Relaxed crystal structures

Ba4SbCl5 (Immm), relaxed in r2SCAN+rVV10:
{"group": "Immm", "cell": {"a": 4.898, "b": 8.716, "c": 17.549}, "sites": [["Ba", "4g", 0, 0.2385, 0], ["Ba", "4i", 0, 0, 0.3041], ["Sb", "2c", 0.5, 0.5, 0], ["Cl", "2b", 0, 0.5, 0.5], ["Cl", "8l", 0, 0.2671, 0.1764]]}

Rb3SbO2Cl4 (P4/mbm), relaxed in r2SCAN+rVV10:
{"group": "P4/mbm", "cell": {"a": 5.379, "c": 16.383}, "sites": [["Sb", "2a", 0, 0, 0], ["O", "4g", 0.3097, 0.8097, 0], ["Cl", "4e", 0, 0, 0.1528], ["Cl", "4e", 0, 0, 0.3803], ["Rb", "4f", 0, 0.5, 0.2609], ["Rb", "2c", 0, 0.5, 0.5]]}

Cs3SbS2F4 (P3m1), relaxed in r2SCAN+rVV10:
{"group": "P3m1", "cell": {"a": 9.146, "c": 7.546}, "sites": [["Cs", "3d", 0.5197, 0.4803, 0], ["Cs", "3d", 0.8166, 0.1834, 0.4899], ["Sb", "1a", 0, 0, 0.909], ["Sb", "1b", "1/3", "2/3", 0.4134], ["S", "1a", 0, 0, 0.2171], ["S", "3d", 0.137, 0.863, 0.7944], ["F", "1c", "2/3", "1/3", 0.2428], ["F", "1c", "2/3", "1/3", 0.75], ["F", "3d", 0.2362, 0.7638, 0.2648], ["F", "3d", 0.4334, 0.5666, 0.5502]]}

Rb3SbS2F4 (P3m1), relaxed in r2SCAN+rVV10:
{"group": "P3m1", "cell": {"a": 8.72, "c": 7.37}, "sites": [["Rb", "3d", 0.523, 0.477, 0], ["Rb", "3d", 0.8149, 0.1851, 0.4982], ["Sb", "1a", 0, 0, 0.9127], ["Sb", "1b", "1/3", "2/3", 0.3814], ["S", "1a", 0, 0, 0.2287], ["S", "3d", 0.143, 0.857, 0.7921], ["F", "1c", "2/3", "1/3", 0.2486], ["F", "1c", "2/3", "1/3", 0.7514], ["F", "3d", 0.2318, 0.7682, 0.2291], ["F", "3d", 0.4392, 0.5608, 0.5189]]}

Cs3SbS2F4 (Cm), relaxed in r2SCAN+rVV10:
{"group": "Cm", "cell": {"a": 16.054, "b": 9.188, "c": 7.469, "beta": 92.13}, "sites": [["Cs", "2a", 0, 0, 0], ["Cs", "2a", 0.3073, 0, 0.5357], ["Cs", "4b", 0.0702, 0.2122, 0.5179], ["Cs", "4b", 0.2115, 0.229, 0.0185], ["Sb", "2a", 0.4856, 0, 0.1069], ["Sb", "2a", 0.8163, 0, 0.6169], ["S", "2a", 0.5088, 0, 0.8006], ["S", "2a", 0.6167, 0, 0.2555], ["S", "4b", 0.4112, 0.2045, 0.1979], ["F", "2a", 0.1472, 0, 0.2627], ["F", "2a", 0.1517, 0, 0.7715], ["F", "2a", 0.8043, 0, 0.87], ["F", "2a", 0.8267, 0, 0.3678], ["F", "4b", 0.2365, 0.3476, 0.6033], ["F", "4b", 0.4005, 0.3564, 0.6508]]}

Cs3SbS2F4 (C2), relaxed in r2SCAN:
{"group": "C2", "cell": {"a": 11.805, "b": 7.245, "c": 7.833, "beta": 126.97}, "sites": [["Cs", "2a", 0, 0, 0], ["Cs", "4c", 0.2296, 0.9559, 0.6876], ["Sb", "2b", 0, 0.4265, 0.5], ["S", "4c", 0.0431, 0.6231, 0.7702], ["F", "4c", 0.0186, 0.2075, 0.6748], ["F", "4c", 0.2061, 0.3797, 0.6372]]}

K3SbS2F4 (C2), relaxed in r2SCAN:
{"group": "C2", "cell": {"a": 10.645, "b": 6.82, "c": 7.337, "beta": 126.56}, "sites": [["K", "2a", 0, 0, 0], ["K", "4c", 0.229, 0.9708, 0.6832], ["Sb", "2b", 0, 0.4239, 0.5], ["S", "4c", 0.0662, 0.6297, 0.7976], ["F", "4c", 0.0203, 0.1887, 0.6849], ["F", "4c", 0.225, 0.3723, 0.6293]]}

K3SbS2F4 (P-1), relaxed in r2SCAN:
{"group": "P-1", "cell": {"a": 7.673, "b": 7.658, "c": 6.385, "alpha": 58.53, "beta": 53.6, "gamma": 46.7}, "sites": [["K", "1h", 0.5, 0.5, 0.5], ["K", "2i", 0.3056, 0.261, 0.2726], ["Sb", "1a", 0, 0, 0], ["S", "2i", 0.1192, 0.2342, 0.9453], ["F", "2i", 0.7007, 0.1144, 0.3457], ["F", "2i", 0.2416, 0.703, 0.1977]]}

Rb3SbSe2F4 (C2), relaxed in r2SCAN+rVV10:
{"group": "C2", "cell": {"a": 11.059, "b": 7.097, "c": 7.778, "beta": 127.79}, "sites": [["Rb", "2a", 0, 0, 0], ["Rb", "4c", 0.2247, 0.9424, 0.6664], ["Sb", "2b", 0, 0.3966, 0.5], ["Se", "4c", 0.0708, 0.606, 0.8032], ["F", "4c", 0.0205, 0.1726, 0.6766], ["F", "4c", 0.2209, 0.347, 0.6324]]}

K3SbS2F4 (P1), relaxed in r2SCAN:
{"group": "P1", "cell": {"a": 11.523, "b": 6.738, "c": 7.236, "alpha": 99.8, "beta": 127.02, "gamma": 85.35}, "sites": [["K", "1a", 0, 0, 0], ["K", "1a", 0.5758, 0.2601, -0.036], ["K", "1a", 0.2282, 0.8545, 0.724], ["K", "1a", 0.7812, 0.8225, 0.2775], ["K", "1a", 0.7127, 0.4121, 0.6064], ["K", "1a", 0.234, 0.4376, 0.188], ["Sb", "1a", 1.0102, 0.3174, 0.5023], ["Sb", "1a", 0.5108, 0.9107, 0.4125], ["S", "1a", -0.0116, 0.6078, 0.7152], ["S", "1a", 0.8909, 0.4169, 0.1267], ["S", "1a", 0.2546, 0.3365, 0.64], ["S", "1a", 0.5135, -0.2269, 0.6829], ["F", "1a", 0.0709, 0.1627, 0.7721], ["F", "1a", 0.9992, 0.0181, 0.3606], ["F", "1a", 0.8084, 0.2141, 0.388], ["F", "1a", 0.507, 0.0169, 0.1748], ["F", "1a", 0.4851, 1.195, 0.4954], ["F", "1a", 0.5484, 0.6603, 0.2731], ["F", "1a", 0.7179, 0.9806, 0.5996], ["F", "1a", 0.3024, 0.8777, 0.1655]]}

K3SbS2F4 (P1), relaxed in r2SCAN+rVV10:
{"group": "P1", "cell": {"a": 11.417, "b": 6.643, "c": 7.17, "alpha": 99.38, "beta": 126.94, "gamma": 85.66}, "sites": [["K", "1a", 0, 0, 0], ["K", "1a", 0.5768, 0.2671, 0.961], ["K", "1a", 0.2287, 0.8561, 0.7216], ["K", "1a", 0.7766, 0.8242, 0.2702], ["K", "1a", 0.7102, 0.4137, 0.6005], ["K", "1a", 0.2344, 0.4382, 0.1845], ["Sb", "1a", 0.0099, 0.3207, 0.4998], ["Sb", "1a", 0.5082, 0.9129, 0.4092], ["S", "1a", 0.9866, 0.6127, 0.7117], ["S", "1a", 0.8935, 0.4236, 0.1229], ["S", "1a", 0.2567, 0.3392, 0.6417], ["S", "1a", 0.5112, 0.7707, 0.6817], ["F", "1a", 0.0694, 0.1632, 0.7705], ["F", "1a", 0.998, 0.0185, 0.3583], ["F", "1a", 0.8056, 0.2166, 0.3819], ["F", "1a", 0.5045, 0.0236, 0.1706], ["F", "1a", 0.4828, 0.2001, 0.4936], ["F", "1a", 0.5439, 0.6606, 0.265], ["F", "1a", 0.717, 0.9826, 0.5972], ["F", "1a", 0.2978, 0.8815, 0.1619]]}

Cs3SbS2F4 (P1), relaxed in r2SCAN:
{"group": "P1", "cell": {"a": 6.914, "b": 7.934, "c": 15.069, "alpha": 95.77, "beta": 119.78, "gamma": 119.65}, "sites": [["Cs", "1a", 0, 0.963, 0.9815], ["Cs", "1a", -0.1151, 0.0555, 0.4546], ["Cs", "1a", 0.4594, 0.2872, 0.3428], ["Cs", "1a", 0.4853, 0.6809, 0.1145], ["Cs", "1a", 0.5164, 0.2517, 0.8763], ["Cs", "1a", 0.4842, 0.7347, 0.598], ["Sb", "1a", -0.0191, 0.5131, 0.2509], ["Sb", "1a", -0.0287, 0.4289, 0.7585], ["S", "1a", 0.0877, 0.7941, 0.3883], ["S", "1a", 0.8367, 0.1938, 0.1241], ["S", "1a", 1.0547, 0.7194, 0.148], ["S", "1a", 1.0115, 0.6388, 0.6651], ["F", "1a", -0.0496, 0.3532, 0.3532], ["F", "1a", 0.3974, 0.6272, 0.3648], ["F", "1a", 0.5509, 0.3569, 0.1653], ["F", "1a", -0.0094, 0.5975, 0.8715], ["F", "1a", 0.9524, 0.2105, 0.6718], ["F", "1a", -0.0541, 0.2506, 0.84], ["F", "1a", 0.3813, 0.5779, 0.875], ["F", "1a", 0.5565, 0.2316, 0.6695]]}

Cs3SbS2F4 (P1), relaxed in r2SCAN+rVV10:
{"group": "P1", "cell": {"a": 12.339, "b": 7.04, "c": 7.668, "alpha": 97, "beta": 126.61, "gamma": 87}, "sites": [["Cs", "1a", 0, 0, 0], ["Cs", "1a", 0.5733, 0.3281, 0.9615], ["Cs", "1a", 0.2392, 0.8771, 0.7264], ["Cs", "1a", 0.7721, 0.8572, 0.2613], ["Cs", "1a", 0.7205, 0.4364, 0.6143], ["Cs", "1a", 0.2465, 0.4453, 0.1828], ["Sb", "1a", 0.0149, 0.3525, 0.5017], ["Sb", "1a", 0.5044, 0.9346, 0.4155], ["S", "1a", 0.9952, 0.6246, 0.698], ["S", "1a", 0.9196, 0.4598, 0.1526], ["S", "1a", 0.248, 0.3606, 0.6555], ["S", "1a", 0.5096, 0.7871, 0.67], ["F", "1a", 0.0527, 0.1943, 0.7413], ["F", "1a", 0.9994, 0.074, 0.3699], ["F", "1a", 0.8207, 0.2657, 0.3812], ["F", "1a", 0.5051, 0.061, 0.2043], ["F", "1a", 0.4889, 0.1984, 0.5114], ["F", "1a", 0.5208, 0.7056, 0.2592], ["F", "1a", 0.6999, 0.9811, 0.5861], ["F", "1a", 0.3095, 0.9243, 0.1915]]}

AgSbO3 (Fd-3m), relaxed in r2SCAN+rVV10:
{"group": "Fd-3m", "origin": 2, "cell": {"a": 10.252}, "sites": [["Ag", "16d", 0.5, 0.5, 0.5], ["Sb", "16c", 0, 0, 0], ["O", "48f", 0.3248, 0.125, 0.125]]}

Cs3SbS2F4 (Pc), relaxed in r2SCAN+rVV10:
{"group": "Pc", "cell": {"a": 7.023, "b": 9.866, "c": 15.316, "beta": 97.12}, "sites": [["Cs", "2a", 0, 0.0205, 0], ["Cs", "2a", 0.1281, 0.2348, 0.2611], ["Cs", "2a", 0.1345, 0.2357, 0.7529], ["Cs", "2a", 0.568, 0.29, 0.0729], ["Cs", "2a", 0.5652, 0.234, 0.521], ["Cs", "2a", 0.649, 0.4292, 0.8004], ["Sb", "2a", 0.0612, 0.4879, 0.5438], ["Sb", "2a", 0.6473, -0.0051, 0.757], ["S", "2a", 0.222, 0.5002, 0.4232], ["S", "2a", 0.372, 0.0008, 0.6497], ["S", "2a", 0.5411, 0.101, 0.8833], ["S", "2a", 0.6518, 0.237, 0.3023], ["F", "2a", 0.0346, 0.2912, 0.5502], ["F", "2a", 0.0498, 0.317, 0.0658], ["F", "2a", 0.2871, 0.4755, 0.6336], ["F", "2a", 0.7233, 0.1825, 0.7113], ["F", "2a", 0.7987, 0.5025, 0.9845], ["F", "2a", 0.8062, 0.0572, 0.1571], ["F", "2a", 0.9265, 0.0141, 0.8139], ["F", "2a", 0.9259, 0.482, 0.6473]]}

Cs3SbS2F4 (P-1), relaxed in r2SCAN+rVV10:
{"group": "P-1", "cell": {"a": 12.61, "b": 7.092, "c": 14.891, "alpha": 90.99, "beta": 126.55, "gamma": 89.52}, "sites": [["Cs", "1c", 0, 0.5, 0], ["Cs", "1g", 0, 0.5, 0.5], ["Cs", "1d", 0.5, 0, 0], ["Cs", "1f", 0.5, 0, 0.5], ["Cs", "2i", 0.1781, 0.4303, 0.3379], ["Cs", "2i", 0.7466, 0.4706, 0.1319], ["Cs", "2i", 0.7435, 0.0236, 0.4029], ["Cs", "2i", 0.2543, 0.082, 0.1401], ["Sb", "2i", -0.0319, 0.9342, 0.2299], ["Sb", "2i", 0.5045, 0.5374, 0.2357], ["S", "2i", 0.9598, 0.1402, 0.3532], ["S", "2i", 0.9322, 0.1555, 0.0961], ["S", "2i", 0.2012, 0.9026, 0.3306], ["S", "2i", 0.5148, 0.4259, 0.384], ["F", "2i", -0.0292, 0.7047, 0.3145], ["F", "2i", 0.9377, 0.7139, 0.1266], ["F", "2i", 0.7702, 0.8865, 0.1425], ["F", "2i", 0.4978, 0.6364, 0.1114], ["F", "2i", 0.4826, 0.8054, 0.2568], ["F", "2i", 0.529, 0.2972, 0.1816], ["F", "2i", 0.6941, 0.5864, 0.3171], ["F", "2i", 0.3146, 0.5083, 0.1214]]}
